Relaxed surfaces of NbHf2C3 (P-3m1)

Miller indices refer to the conventional cell with roughly a = 3.2 Å, c = 15.8 Å. A slab's termination, or an adsorbate's site, needn't be the most stable one. Unless it was free, the lattice is the bulk crystal's, which may come from another functional.

A (01-14) slab (30 C, 20 Hf and 10 Nb atoms), relaxed in r2SCAN:
60
Lattice="3.2431 0 0 0 19.4524 0 0 0 24.2901" pbc="T T F"
C 1.622 1.528 7.537
C 1.622 4.833 7.491
C 1.622 8.148 7.493
Hf 0 3.193 7.585
Hf 0 6.494 7.569
Hf 0 9.79 7.604
C 1.622 11.468 7.565
C 1.622 14.596 7.633
C 1.622 17.715 7.637
Hf 0 19.362 7.663
Nb 0 13.03 7.77
Nb 0 16.162 7.82
C 0 3.185 9.797
Hf 1.622 4.844 9.827
C 0 6.483 9.788
Hf 1.622 8.111 9.841
C 0 9.766 9.815
C 0 13.033 9.835
Hf 1.622 1.567 9.871
Hf 1.622 11.363 9.902
Nb 1.622 14.644 9.946
C 0 16.2 9.877
C 0 19.354 9.862
Nb 1.622 17.772 9.952
C 1.622 1.558 12.126
Hf 0 3.209 12.128
C 1.622 4.83 12.115
Hf 0 6.478 12.125
C 1.622 8.104 12.145
Nb 0 16.246 12.116
C 1.622 17.83 12.145
Hf 0 9.731 12.165
C 1.622 11.378 12.175
Hf 0 13 12.162
C 1.622 14.65 12.164
Nb 0 19.415 12.174
Nb 1.622 1.564 14.344
Nb 1.622 17.889 14.338
C 0 0.009 14.413
Hf 1.622 4.845 14.389
Hf 1.622 8.097 14.449
Hf 1.622 14.642 14.419
C 0 16.307 14.428
C 0 3.176 14.455
C 0 6.442 14.475
C 0 9.726 14.503
Hf 1.622 11.364 14.464
C 0 13.024 14.493
Nb 0 0.047 16.47
Nb 0 3.178 16.52
Hf 0 16.298 16.627
C 1.622 1.613 16.657
C 1.622 4.741 16.725
Hf 0 6.418 16.686
Hf 0 9.714 16.721
Hf 0 13.016 16.705
C 1.622 17.945 16.653
C 1.622 8.06 16.797
C 1.622 11.376 16.799
C 1.622 14.68 16.753
